Relaxed structures: Ge/GaAs0.125P0.625Sb0.25 on GaAs(110)

Each layer is strained to the substrate's lattice, and an alloy is one quasirandom cell.

A superlattice of the two layers (As4Ga32Ge64P20Sb8), relaxed in r2SCAN:
128
Lattice="7.9917 0 0 0 11.302 0 0 0 31.8713" pbc="T T T"
Ge 1.974 4.29 0.909
Ge 6.016 4.292 0.937
Ge 6.004 9.877 0.933
Ge 0 0.035 0.956
Ge 3.998 5.695 0.973
Ge 7.987 5.73 0.995
Ge 1.984 9.872 0.979
Ge 3.993 11.245 1.145
Ge 0.002 1.496 2.942
Ge 3.995 1.494 3.021
Ge 1.998 2.92 2.952
Ge 5.995 2.914 2.964
Ge 0.001 7.148 2.995
Ge 3.993 7.151 2.959
Ge 1.985 8.561 3.021
Ge 6.005 8.558 2.99
Ge 0.001 0.086 4.959
Ge 3.996 0.093 5.016
Ge 2.002 4.306 4.978
Ge 5.991 4.305 4.98
Ge -0.001 5.71 4.973
Ge 3.998 5.727 4.956
Ge 2.001 9.977 5.001
Ge 5.992 9.975 4.989
Ge 0 1.499 6.967
Ge 4 1.5 7.003
Ge 2 2.91 6.997
Ge 5.995 2.912 6.992
Ge 0 7.136 6.969
Ge 3.999 7.139 6.959
Ge 1.997 8.551 6.98
Ge 5.998 8.557 6.99
Ge 0.004 0.083 8.967
Ge 3.997 0.073 8.977
Ge 1.998 4.323 9.007
Ge 6 4.319 8.998
Ge 0.001 5.739 8.982
Ge 4 5.734 8.964
Ge 1.997 9.969 8.965
Ge 6 9.966 9.001
Ge 0.009 1.481 10.979
Ge 3.995 1.485 10.961
Ge 2.002 2.906 11.019
Ge 5.997 2.886 10.992
Ge 0.008 7.148 10.983
Ge 3.993 7.155 10.952
Ge 1.999 8.573 10.962
Ge 5.998 8.561 11.017
Ge 4.011 5.745 12.938
Ge 0.004 0.088 12.996
Ge 3.998 0.111 12.969
Ge 2.011 4.321 13.039
Ge 5.989 4.327 12.973
Ge 7.985 5.718 12.968
Ge 2.009 9.973 12.965
Ge 5.99 9.981 13.033
Ge 1.997 8.404 14.838
Ge 4.03 1.473 14.993
Ge 7.961 1.487 15.007
Ge 6.002 2.925 14.985
Ge 4.021 7.047 14.99
Ge 7.98 7.052 15.003
Ge 6.013 8.511 15.021
Ge 1.99 2.866 15.05
Ga 4.168 11.224 16.836
Ga 3.994 5.485 16.869
Ga 7.858 0.076 16.965
P 1.961 4.207 17.015
P 6.025 4.216 16.987
Ga 7.988 5.62 16.984
P 6.059 9.831 17.007
Sb 1.971 9.862 16.973
Sb 4.015 1.367 18.963
As 7.951 1.394 19.043
Ga 1.904 2.876 19.012
Ga 6.064 2.926 19.016
Sb 4.013 6.949 19.007
P 7.944 6.931 19
Ga 1.829 8.316 19.04
Ga 6.131 8.463 18.986
Ga 4.046 11.005 20.939
P 1.935 4.219 21.001
P 6.045 4.228 20.999
Ga 7.968 5.614 20.988
As 1.928 9.756 20.989
P 6.063 9.759 20.991
Ga 4.008 5.458 21.111
Ga 7.936 11.259 21.058
Sb 4.007 1.368 22.917
P 7.947 1.401 22.947
Ga 1.836 2.829 22.94
Ga 6.12 2.869 22.928
P 4.027 6.94 22.947
P 7.974 6.948 22.945
Ga 1.991 8.208 22.879
Ga 6.03 8.346 22.937
Ga 3.996 5.481 24.815
Ga 7.876 0.048 24.877
P 1.938 4.217 24.878
P 6.04 4.222 24.888
Ga 7.982 5.616 24.922
Sb 1.955 9.785 24.923
P 6.09 9.772 24.884
Ga 4.168 11.103 24.945
As 7.947 1.412 26.933
Ga 1.9 2.901 26.875
Ga 6.067 2.96 26.919
P 7.946 6.932 26.93
Ga 6.149 8.465 26.881
Sb 4.018 1.387 26.964
Sb 4.02 6.956 26.952
Ga 1.824 8.314 27.024
P 1.932 4.216 28.87
P 6.052 4.219 28.927
Ga 7.978 5.617 28.922
P 6.07 9.751 28.873
Ga 4.049 10.98 28.915
As 1.925 9.76 28.955
Ga 7.94 11.252 28.952
Ga 4.001 5.448 29.06
Ga 1.844 2.848 30.804
Ga 6.14 2.849 30.847
Ga 6.004 8.384 30.843
Sb 3.997 1.371 30.863
P 7.982 1.371 30.856
P 4 6.993 30.874
P 7.989 7.013 30.869
Ga 1.992 8.345 30.945
